Relaxed structures from a DFT study of an As dangling bond (backed by two Ga and one In) near the interface of Al2O3 on In0.5Ga0.5As(110)

They can include metastable forms and reference structures, such as a clean host or a free molecule. Learned potentials proposed many of the starting structures, and made any amorphous part.

A periodic cell (Al60As54Ga30H3In24O90, net moment 1 μB), relaxed in r2SCAN:
261
Lattice="11.849 0 0 0 12.4576 0 0.4713 -0.3127 30.4117" pbc="T T T"
As 1.628 4.092 0.155
As 1.605 8.19 0.203
As 7.347 8.26 0.189
As 1.604 12.38 0.324
As 7.807 4.142 0.437
Ga 3.074 6.152 0.496
Ga 9.064 1.899 0.645
Ga 8.886 6.456 0.671
Ga 8.923 10.037 0.727
Ga 2.717 10.253 0.828
As 7.712 12.279 0.803
Ga 2.726 2.045 0.855
H 8.514 12.292 2.088
In 0.204 4.097 2.366
In 6.102 4.132 2.499
In 0.258 8.188 2.452
In 6.046 8.181 2.474
In 0.154 12.322 2.513
As 10.469 1.998 2.646
As 4.432 2.085 2.619
As 4.42 6.132 2.593
As 10.42 6.171 2.575
As 4.39 10.222 2.622
As 10.426 10.211 2.655
In 5.824 12.369 2.696
As 1.675 4.079 4.591
As 7.642 4.061 4.636
Ga 9.017 6.141 4.648
As 1.725 8.178 4.637
As 7.615 8.196 4.602
As 1.713 12.36 4.645
Ga 3.049 2.015 4.697
Ga 8.985 1.977 4.666
Ga 3.111 6.114 4.672
Ga 3.054 10.268 4.704
Ga 8.975 10.269 4.667
As 7.585 12.358 4.676
In 6.05 4.043 6.736
In 11.942 4.045 6.684
As 10.345 6.119 6.741
In 6.037 8.183 6.704
In 11.942 8.192 6.685
As 4.445 10.269 6.741
As 10.35 10.279 6.722
In 0.103 12.358 6.711
As 4.423 1.983 6.768
As 10.343 1.966 6.75
As 4.439 6.107 6.753
In 6.024 12.363 6.78
Ga 3.041 1.979 8.832
Ga 8.993 1.965 8.845
As 1.666 4.041 8.799
As 7.624 4.032 8.847
Ga 3.046 6.11 8.794
Ga 8.99 6.111 8.826
As 1.681 8.19 8.777
As 7.631 8.187 8.796
Ga 3.053 10.264 8.779
Ga 8.991 10.271 8.788
As 1.69 12.348 8.803
As 7.629 12.349 8.85
As 4.428 6.09 10.847
As 4.443 10.251 10.815
In 5.998 -0.099 10.906
In 11.951 -0.111 10.891
As 4.4 1.965 10.921
As 10.335 1.958 10.95
In 6.027 4.019 10.941
In 11.949 4.025 10.911
As 10.344 6.099 10.916
In 6.023 8.163 10.869
In 11.946 8.178 10.868
As 10.342 10.266 10.854
Ga 8.884 10.283 12.848
Ga 3.106 6.078 12.919
As 1.725 8.152 12.921
Ga 3.1 10.23 12.866
As 7.555 -0.082 13.015
Ga 3.081 1.95 13.029
Ga 8.942 1.973 13.03
As 1.716 4.018 12.989
Ga 8.969 6.098 12.99
As 7.592 8.163 12.971
As 1.732 12.303 12.955
As 7.576 4.046 13.079
As 10.253 10.218 14.843
In 11.898 8.216 14.941
As 4.483 10.246 14.894
In 11.854 12.272 14.92
As 4.398 6.07 15.028
As 10.363 6.077 15.048
As 10.42 1.953 15.063
In 12.012 4.043 15.1
In 6.003 8.126 15.071
In 6.036 -0.112 15.197
As 4.425 1.987 15.168
In 6.078 3.995 15.274
Ga 2.624 6.488 16.704
Ga 2.935 10.259 16.768
As 1.641 -0.068 16.935
Ga 8.916 10.055 16.895
As 7.896 -0.152 17.098
Ga 2.815 2.083 17.062
Ga 9.005 5.891 17.111
As 7.541 7.944 17.229
As 1.288 8.451 17.155
As 7.854 3.734 17.312
As 1.518 4.302 17.334
Ga 9.677 1.858 17.444
H 3.907 10.306 18.014
O 3.572 6.745 18.346
O 10.295 10.01 18.286
O 10.926 2.9 18.5
O 3.42 1.535 18.893
O 4.898 4.142 18.896
O 9.989 5.564 18.909
O 10.455 0.57 18.963
Al 11.417 4.53 19.17
Al 10.957 11.396 19.172
Al 2.14 0.209 19.287
Al 6.586 3.949 19.373
Al 3.765 5.338 19.365
O 5.179 9.072 19.633
Al 3.889 7.876 19.655
Al 7.025 8.413 19.691
Al 9.72 9.127 19.74
O 8.005 9.881 19.703
O 0.766 11.229 19.711
O 8.759 7.672 19.917
Al 11.226 1.874 19.985
Al 4.119 2.792 19.979
O 6.273 11.696 19.956
O 6.017 2.395 20.078
O 2.794 4.14 20.23
O 3.204 11.346 20.225
O 1.138 1.396 20.274
Al 8.944 6.02 20.278
Al 4.885 10.705 20.29
O 7.278 5.296 20.421
O 0.706 5.742 20.403
O 2.3 8.417 20.363
O 4.517 6.467 20.534
Al 1.881 10.168 20.515
Al 6.382 0.822 20.643
O 11.278 8.592 20.65
O 10.048 10.797 20.735
O 11.024 3.643 20.782
Al 8.081 11.232 20.764
Al 0.78 7.445 20.901
O 8.106 0.579 21.018
O 6.659 7.861 21.414
Al 1.667 4.637 21.499
O 3.6 2.181 21.621
Al 5.907 6.058 21.6
O 10.7 1.19 21.653
Al 1.926 1.815 21.795
O 9.794 5.947 21.885
Al 11.169 10.002 21.956
O 5.44 0.649 22.055
O 5.298 4.306 22.062
O 1.176 10.026 22.128
O 5.028 10.342 22.07
Al 9.043 1.429 22.206
Al 10.254 4.235 22.261
O 7.729 10.508 22.38
O 1.192 3.213 22.539
Al 6.422 9.241 22.509
O 8.821 3.162 22.6
O 2.56 5.503 22.732
O 0.539 7.144 22.704
O 1.452 0.521 22.935
Al 4.927 2.311 22.922
Al 11.515 0.454 23.041
Al 10.599 7.194 23.005
O 5.183 6.559 23.163
O 10.394 8.928 23.154
Al 4.843 11.818 23.167
O 11.029 11.285 23.281
Al 4.234 5.052 23.375
O 8.925 0.47 23.687
O 11.185 4.437 23.724
Al 1.972 9.741 23.684
O 2.896 8.25 23.795
O 6.499 2.14 23.934
Al 1.931 6.696 23.925
Al 7.951 11.413 23.932
O 4.143 0.858 24.06
Al 7.705 3.41 24.087
O 3.181 11.018 24.092
O 4.227 3.498 24.177
O 6.107 8.767 24.155
O 6.277 11.804 24.207
O 11.187 1.59 24.339
Al 0.504 3.008 24.32
Al 2.43 0.544 24.446
Al 4.525 7.658 24.374
O 7.127 4.898 24.62
O 10.127 6.756 24.632
Al 10.712 10.075 24.581
O 3.533 6.093 24.914
O 0.699 9.726 24.884
O 8.857 10.312 24.949
O 2.054 2.205 24.988
Al 6.091 0.853 25.198
Al 9.522 1.308 25.218
O 8.89 2.969 25.345
Al 11.241 5.37 25.274
O 0.889 6.457 25.409
Al 3.661 2.771 25.636
O 12.103 3.871 25.871
Al 6.539 8.551 25.879
Al 3.316 11.004 25.94
O 2.093 -0.18 26.035
O 7.755 0.558 25.955
O 7.524 7.075 26.1
O 4.818 8.178 26.109
Al 9.273 7.068 26.165
O 5.013 1.784 26.348
Al 6.889 5.356 26.263
O 4.903 11.361 26.332
O 10.772 10.328 26.357
Al 3.768 5.62 26.625
O 2.978 3.999 26.779
O 10.195 5.677 26.769
O 2.509 9.695 26.805
Al 0.652 9.961 26.754
Al 8.982 10.117 26.781
O 10.118 1.436 26.871
O 7.144 9.836 26.924
O 5.374 5.409 26.986
Al 9.004 3.073 27.148
Al 1.189 6.848 27.16
Al 1.31 3.695 27.286
O 9.459 8.399 27.303
O 7.738 4.326 27.475
O 2.909 6.969 27.456
Al 3.749 8.572 27.504
O 12.152 8.305 27.6
Al 7.919 0.359 27.717
Al 5.747 10.716 27.709
Al 1.769 0.344 27.777
O 0.946 1.992 27.828
O 0.5 11.485 27.942
O 0.737 5.304 27.969
O 9.084 11.491 27.968
Al 4.966 1.202 28.09
Al 11.09 1.871 28.249
O 6.286 -0.125 28.288
O 3.38 0.596 28.291
O 8.063 2.007 28.273
O 10.413 3.527 28.323
Al 10.85 5.235 28.358
O 4.748 9.544 28.518
Al 10.669 8.275 28.635
Al 6.959 3.33 28.838
Al 10.73 11.5 28.782
O 5.444 2.572 29.019
O 10.503 6.625 29.37
O 10.694 0.724 29.514
O 10.582 9.837 29.504
H 4.623 5.844 29.766

A periodic cell (Al60As54Ga30H3In24O90, net moment 1 μB), relaxed in HSE06:
261
Lattice="11.849 0 0 0 12.4576 0 0.4713 -0.3127 30.4117" pbc="T T T"
As 1.622 4.095 0.189
As 1.608 8.186 0.229
As 7.355 8.26 0.203
As 1.602 12.378 0.348
As 7.812 4.139 0.448
Ga 3.078 6.147 0.52
Ga 9.078 1.909 0.647
Ga 8.899 6.457 0.676
Ga 8.942 10.037 0.727
As 7.743 12.28 0.842
Ga 2.714 2.044 0.898
Ga 2.708 10.251 0.881
H 8.557 12.293 2.122
In 0.205 4.09 2.396
In 6.108 4.119 2.512
In 0.261 8.178 2.473
In 6.056 8.17 2.488
In 0.154 12.317 2.534
As 4.442 2.071 2.643
As 4.434 6.12 2.611
As 10.426 6.162 2.589
As 10.474 1.991 2.661
As 4.402 10.21 2.657
As 10.436 10.202 2.666
In 5.831 12.356 2.707
As 7.638 4.038 4.65
As 1.674 4.057 4.614
As 7.608 8.176 4.621
Ga 3.05 1.993 4.719
Ga 8.984 1.953 4.681
Ga 3.115 6.091 4.688
Ga 9.013 6.121 4.659
As 1.725 8.157 4.654
Ga 3.056 10.247 4.739
Ga 8.974 10.248 4.676
As 1.708 12.338 4.667
As 7.58 12.336 4.691
In 6.047 4.01 6.748
In 11.937 4.013 6.701
As 10.345 6.088 6.75
In 6.032 8.154 6.722
In 11.938 8.162 6.694
As 10.35 10.248 6.733
In 11.949 12.324 6.732
As 4.424 1.95 6.787
As 10.344 1.932 6.768
As 4.443 6.074 6.767
As 4.444 10.239 6.783
In 6.022 12.331 6.796
Ga 3.029 1.935 8.847
As 1.649 3.998 8.817
Ga 3.037 6.066 8.803
Ga 8.981 6.07 8.832
As 1.671 8.148 8.784
As 7.619 8.148 8.813
Ga 3.043 10.223 8.826
Ga 8.984 10.23 8.799
As 1.674 12.304 8.831
Ga 8.989 1.919 8.864
As 7.617 3.987 8.858
As 7.615 12.306 8.868
As 4.432 6.037 10.845
As 4.388 1.908 10.931
In 6.01 3.956 10.939
In 11.93 3.969 10.926
As 10.334 6.047 10.919
In 6.011 8.119 10.885
In 11.932 8.129 10.864
As 4.429 10.201 10.88
As 10.334 10.217 10.867
In 5.984 12.305 10.921
In 11.945 12.291 10.924
As 10.324 1.897 10.979
Ga 3.104 6.016 12.911
As 1.715 8.087 12.907
Ga 8.866 10.235 12.859
Ga 3.068 1.897 13.041
As 1.701 3.963 12.995
Ga 8.921 6.014 12.97
As 7.576 8.107 12.983
Ga 3.087 10.169 12.951
As 1.721 12.249 12.994
As 7.506 12.303 13.049
Ga 8.919 1.894 13.057
As 7.54 3.962 13.081
In 11.805 8.087 14.833
As 10.27 10.168 14.83
As 4.396 6.004 15.018
As 10.301 5.965 15.014
As 4.433 10.134 15.041
In 11.877 12.212 14.985
As 10.417 1.879 15.09
In 11.996 3.974 15.102
In 6.011 8.053 15.094
As 4.425 1.931 15.176
In 5.987 12.262 15.241
In 6.075 3.938 15.293
Ga 2.583 6.369 16.667
Ga 2.731 9.961 16.811
Ga 8.954 10.036 16.89
As 1.719 12.269 16.976
Ga 2.845 2.032 17.086
Ga 8.994 5.868 17.119
As 1.062 8.202 17.098
As 7.905 12.278 17.077
As 7.565 7.937 17.236
As 7.827 3.716 17.346
As 1.498 4.209 17.331
Ga 9.663 1.877 17.46
H 3.483 9.588 18.236
O 3.541 6.745 18.268
O 10.329 10.044 18.289
O 10.897 2.924 18.516
O 3.427 1.57 18.93
O 4.908 4.194 18.912
O 9.983 5.583 18.901
O 10.461 0.594 18.964
Al 11.403 4.549 19.181
Al 10.982 11.428 19.18
Al 2.154 0.232 19.318
Al 6.579 3.996 19.431
Al 3.808 5.428 19.386
Al 3.869 8.031 19.44
O 5.255 9.155 19.605
Al 7.048 8.473 19.681
Al 9.743 9.176 19.744
O 8.038 9.935 19.689
O 0.781 11.264 19.752
O 8.787 7.725 19.904
Al 11.219 1.903 19.99
Al 4.121 2.866 20.002
O 6.296 11.737 19.971
O 6.006 2.435 20.128
O 2.809 4.217 20.221
O 3.241 11.35 20.199
O 1.136 1.429 20.278
Al 8.953 6.075 20.267
O 2.281 8.44 20.308
Al 4.926 10.736 20.335
O 7.295 5.371 20.394
O 0.689 5.767 20.392
O 4.543 6.653 20.426
Al 1.907 10.18 20.505
Al 6.37 0.856 20.672
O 11.291 8.629 20.658
O 10.069 10.832 20.741
O 11.005 3.67 20.786
Al 8.092 11.274 20.765
Al 0.792 7.475 20.877
O 8.094 0.62 21.048
O 6.703 7.921 21.405
Al 1.672 4.69 21.485
Al 5.88 6.189 21.532
O 3.594 2.233 21.635
O 10.694 1.226 21.655
Al 1.918 1.866 21.792
O 5.271 4.475 21.923
O 9.801 5.99 21.878
O 5.384 0.623 22.05
Al 11.202 10.033 21.953
O 1.211 10.049 22.127
O 5.04 10.346 22.095
Al 9.045 1.472 22.217
Al 10.242 4.277 22.258
O 7.741 10.546 22.379
O 1.187 3.267 22.523
Al 6.45 9.268 22.518
O 8.812 3.2 22.612
O 2.571 5.541 22.717
O 0.557 7.169 22.687
O 1.452 0.573 22.936
Al 11.513 0.493 23.036
Al 4.882 2.218 22.953
Al 10.622 7.231 22.992
O 5.172 6.641 23.12
O 10.428 8.965 23.16
Al 4.831 11.799 23.197
Al 4.269 5.097 23.3
O 11.058 11.319 23.277
O 8.943 0.503 23.691
O 11.181 4.471 23.716
Al 1.983 9.769 23.689
O 2.898 8.282 23.811
O 6.49 2.134 23.907
Al 1.952 6.725 23.912
Al 7.965 11.448 23.93
O 4.133 0.868 24.072
Al 7.679 3.424 24.09
O 4.259 3.527 24.107
O 3.197 11.041 24.095
O 6.136 8.794 24.16
O 6.287 11.829 24.202
O 11.193 1.633 24.331
Al 0.503 3.054 24.295
Al 2.413 0.596 24.449
Al 4.532 7.694 24.363
O 7.066 4.888 24.639
O 10.14 6.788 24.618
Al 10.733 10.115 24.578
O 3.564 6.118 24.892
O 0.715 9.774 24.889
O 8.882 10.358 24.943
O 2.07 2.264 24.964
Al 6.094 0.859 25.211
Al 9.528 1.35 25.211
O 8.872 2.996 25.344
Al 11.255 5.409 25.257
O 0.906 6.486 25.394
Al 3.685 2.834 25.591
O 12.113 3.908 25.848
Al 6.553 8.562 25.877
Al 3.321 11.056 25.943
O 2.092 -0.136 26.027
O 7.759 0.586 25.95
O 7.537 7.085 26.091
Al 9.285 7.091 26.149
O 4.828 8.208 26.093
O 5.01 1.826 26.326
Al 6.882 5.374 26.277
O 4.913 11.425 26.314
O 10.785 10.354 26.357
Al 3.784 5.668 26.606
O 2.994 4.043 26.744
O 10.212 5.708 26.75
O 2.521 9.743 26.802
Al 0.664 9.993 26.753
Al 8.996 10.145 26.769
O 10.123 1.474 26.86
O 7.155 9.862 26.903
O 5.377 5.462 27.014
Al 9.004 3.098 27.147
Al 1.199 6.875 27.146
Al 1.326 3.725 27.249
O 9.467 8.423 27.283
O 2.916 7.01 27.436
O 7.737 4.344 27.482
Al 3.759 8.609 27.481
O 12.166 8.332 27.591
Al 7.928 0.386 27.709
Al 5.76 10.749 27.68
Al 1.773 0.38 27.773
O 0.953 2.03 27.815
O 0.509 11.519 27.938
O 0.754 5.325 27.95
O 9.09 11.518 27.957
Al 4.964 1.226 28.069
Al 11.096 1.905 28.238
O 6.294 -0.097 28.269
O 3.384 0.608 28.286
O 8.077 2.026 28.272
O 10.417 3.559 28.31
Al 10.866 5.262 28.336
O 4.767 9.577 28.481
Al 10.676 8.297 28.617
Al 6.968 3.34 28.841
Al 10.735 11.525 28.77
O 5.455 2.586 28.998
O 10.512 6.646 29.349
O 10.698 0.753 29.497
O 10.582 9.857 29.488
H 4.625 5.84 29.784

A periodic cell (Al60As54Ga30H3In24O90, charge -1), relaxed in HSE06:
261
Lattice="11.849 0 0 0 12.4576 0 0.4713 -0.3127 30.4117" pbc="T T T"
As 1.645 4.103 0.182
As 1.622 8.193 0.226
As 7.364 8.248 0.207
As 1.626 12.392 0.338
As 7.81 4.119 0.435
Ga 3.097 6.159 0.515
Ga 9.08 1.885 0.638
Ga 8.902 6.435 0.668
Ga 8.954 10.018 0.729
As 7.748 12.263 0.841
Ga 2.747 2.057 0.884
Ga 2.732 10.259 0.855
H 8.566 12.277 2.12
In 0.229 4.107 2.388
In 6.126 4.141 2.513
In 0.277 8.193 2.47
In 6.074 8.191 2.495
In 0.179 12.336 2.524
As 10.492 2.008 2.637
As 4.463 2.095 2.639
As 4.452 6.144 2.607
As 10.44 6.175 2.578
As 4.421 10.233 2.636
As 10.458 10.222 2.658
In 5.85 12.378 2.714
As 1.696 4.101 4.607
As 7.663 4.084 4.643
As 7.637 8.221 4.617
Ga 3.075 2.037 4.717
Ga 9.011 1.999 4.662
Ga 3.136 6.136 4.686
Ga 9.041 6.164 4.657
As 1.742 8.199 4.652
Ga 3.078 10.289 4.719
Ga 9.003 10.294 4.675
As 1.732 12.382 4.656
As 7.606 12.381 4.688
In 0.13 -0.064 6.727
As 10.372 2.001 6.74
In 0.12 4.08 6.701
In 6.074 4.079 6.746
As 10.374 6.154 6.747
In 0.117 8.229 6.705
In 6.064 8.22 6.721
As 10.378 10.316 6.73
In 6.052 -0.061 6.799
As 4.454 2.016 6.78
As 4.47 6.144 6.76
As 4.474 10.305 6.751
As 1.71 -0.064 8.815
Ga 9.02 2.012 8.835
As 1.691 4.089 8.806
As 7.644 4.08 8.849
Ga 3.071 6.16 8.804
Ga 9.016 6.158 8.839
As 1.7 8.239 8.791
As 7.653 8.236 8.807
Ga 3.078 10.312 8.796
Ga 9.016 10.321 8.804
As 7.646 -0.06 8.865
Ga 3.069 2.023 8.852
As 4.457 6.157 10.848
As 4.472 10.315 10.827
In 11.973 -0.056 10.908
In 6.029 -0.04 10.94
As 4.429 2.02 10.934
As 10.367 2.018 10.919
In 6.047 4.081 10.945
In 11.976 4.081 10.921
As 10.378 6.159 10.922
In 6.049 8.228 10.885
In 11.972 8.245 10.892
As 10.365 10.323 10.868
Ga 3.114 6.163 12.915
As 1.742 8.243 12.944
Ga 3.141 10.318 12.899
Ga 8.903 10.356 12.876
As 1.736 -0.089 12.976
As 7.576 -0.009 13.038
Ga 8.974 2.037 12.997
As 1.752 4.09 12.982
Ga 8.985 6.164 12.997
As 7.605 8.227 12.984
Ga 3.106 2.001 13.054
As 7.588 4.109 13.07
In 11.831 -0.107 14.932
As 10.245 10.295 14.888
As 4.585 10.383 14.891
As 10.446 2.062 14.992
As 4.387 6.146 15.025
In 11.905 8.319 14.965
In 12.024 4.119 15.067
As 10.388 6.164 15.05
In 5.998 8.203 15.081
As 4.458 2.014 15.177
In 6.04 4.073 15.239
In 6.216 0 15.335
Ga 2.601 6.511 16.715
Ga 3.024 10.325 16.75
As 1.656 -0.057 16.912
Ga 8.887 10.261 16.958
Ga 2.823 2.079 17.061
Ga 8.963 5.992 17.079
As 7.797 3.848 17.238
As 7.54 8.064 17.219
As 1.352 8.531 17.151
Ga 9.514 1.871 17.287
As 1.482 4.295 17.336
As 7.812 0.003 17.441
H 3.986 10.424 18.016
O 10.275 9.969 18.32
O 3.542 6.72 18.363
O 10.775 2.824 18.456
O 3.4 1.508 18.89
O 4.857 4.115 18.887
O 9.949 5.54 18.888
O 10.492 0.47 19.019
Al 11.32 4.434 19.089
Al 10.955 11.325 19.224
Al 2.11 0.174 19.277
Al 6.554 3.938 19.326
Al 3.72 5.302 19.36
Al 3.857 7.833 19.68
Al 6.995 8.385 19.694
O 5.133 9.033 19.658
O 0.778 11.173 19.703
Al 9.682 9.09 19.762
O 7.981 9.837 19.75
Al 11.183 1.803 19.938
O 8.721 7.629 19.911
O 6.003 2.384 20.049
Al 4.098 2.761 19.97
O 6.247 11.632 20.052
O 2.769 4.101 20.229
O 1.115 1.366 20.257
Al 8.918 5.982 20.265
Al 4.848 10.662 20.313
O 3.185 11.317 20.252
O 7.246 5.263 20.416
O 0.71 5.736 20.426
O 2.281 8.385 20.39
O 4.485 6.416 20.539
Al 1.872 10.134 20.533
Al 6.383 0.808 20.602
O 11.009 3.61 20.73
O 11.239 8.535 20.687
O 10.032 10.735 20.772
Al 8.033 11.213 20.768
Al 0.763 7.417 20.924
O 8.091 0.554 21.033
O 6.623 7.833 21.42
Al 1.64 4.616 21.484
O 3.58 2.153 21.612
Al 5.882 6.019 21.591
O 10.689 1.187 21.665
Al 1.903 1.793 21.77
O 9.781 5.911 21.871
O 5.464 0.683 22.047
Al 11.146 9.953 21.979
O 5.276 4.261 22.073
O 1.151 9.985 22.138
O 5.001 10.328 22.104
Al 9.034 1.408 22.202
Al 10.264 4.2 22.224
O 7.706 10.483 22.4
O 1.17 3.187 22.523
Al 6.401 9.22 22.513
O 8.824 3.143 22.595
O 2.532 5.467 22.736
O 0.522 7.124 22.726
O 1.433 0.504 22.921
Al 4.931 2.331 22.886
Al 11.499 0.428 23.032
Al 10.582 7.162 22.995
Al 4.867 11.843 23.142
O 5.159 6.518 23.158
O 10.379 8.895 23.193
O 11.024 11.257 23.295
Al 4.2 5.023 23.365
O 8.919 0.454 23.689
O 11.177 4.403 23.701
Al 1.947 9.715 23.693
O 2.876 8.225 23.805
O 6.495 2.154 23.932
Al 1.912 6.669 23.922
Al 7.945 11.399 23.932
O 4.135 0.838 24.044
Al 7.721 3.401 24.079
O 3.127 11.011 24.097
O 4.212 3.476 24.173
O 6.092 8.72 24.155
O 6.276 11.811 24.212
O 11.18 1.559 24.338
Al 0.495 2.973 24.292
Al 2.423 0.499 24.422
Al 4.507 7.623 24.366
O 7.148 4.88 24.626
O 10.104 6.705 24.618
Al 10.704 10.058 24.597
O 3.512 6.065 24.907
O 0.682 9.701 24.901
O 2.041 2.165 24.972
O 8.856 10.315 24.961
Al 6.1 0.872 25.172
Al 9.522 1.294 25.206
O 8.894 2.952 25.344
Al 11.227 5.333 25.25
O 0.871 6.421 25.405
Al 3.644 2.725 25.61
O 12.092 3.838 25.843
Al 6.52 8.505 25.876
Al 3.286 10.975 25.933
O 2.082 -0.196 26.034
O 7.745 0.563 25.951
O 7.51 7.036 26.11
Al 9.259 7.023 26.148
O 4.804 8.127 26.103
O 4.996 1.745 26.334
Al 6.877 5.316 26.264
O 4.877 11.278 26.323
O 10.762 10.295 26.38
Al 3.756 5.585 26.61
O 2.968 3.961 26.758
O 10.187 5.641 26.754
O 2.493 9.663 26.807
Al 0.644 9.926 26.762
Al 8.967 10.081 26.779
O 10.108 1.405 26.863
O 7.134 9.788 26.916
O 5.358 5.367 26.974
Al 8.991 3.032 27.146
Al 1.177 6.809 27.149
Al 1.298 3.66 27.247
O 9.45 8.357 27.282
O 2.896 6.932 27.448
O 7.718 4.277 27.476
Al 3.737 8.538 27.491
O 12.146 8.265 27.6
Al 7.902 0.328 27.701
Al 5.732 10.665 27.694
Al 1.763 0.321 27.766
O 0.938 1.971 27.825
O 0.499 11.46 27.942
O 0.729 5.259 27.953
O 9.061 11.46 27.959
Al 4.955 1.157 28.07
Al 11.082 1.841 28.235
O 6.272 -0.17 28.264
O 3.37 0.559 28.285
O 8.065 1.964 28.283
O 10.401 3.495 28.312
Al 10.843 5.2 28.336
O 4.747 9.489 28.51
Al 10.654 8.241 28.615
Al 6.955 3.281 28.84
Al 10.717 11.471 28.751
O 5.447 2.515 29.008
O 10.497 6.589 29.35
O 10.688 0.693 29.494
O 10.57 9.807 29.479
H 4.646 5.85 29.779
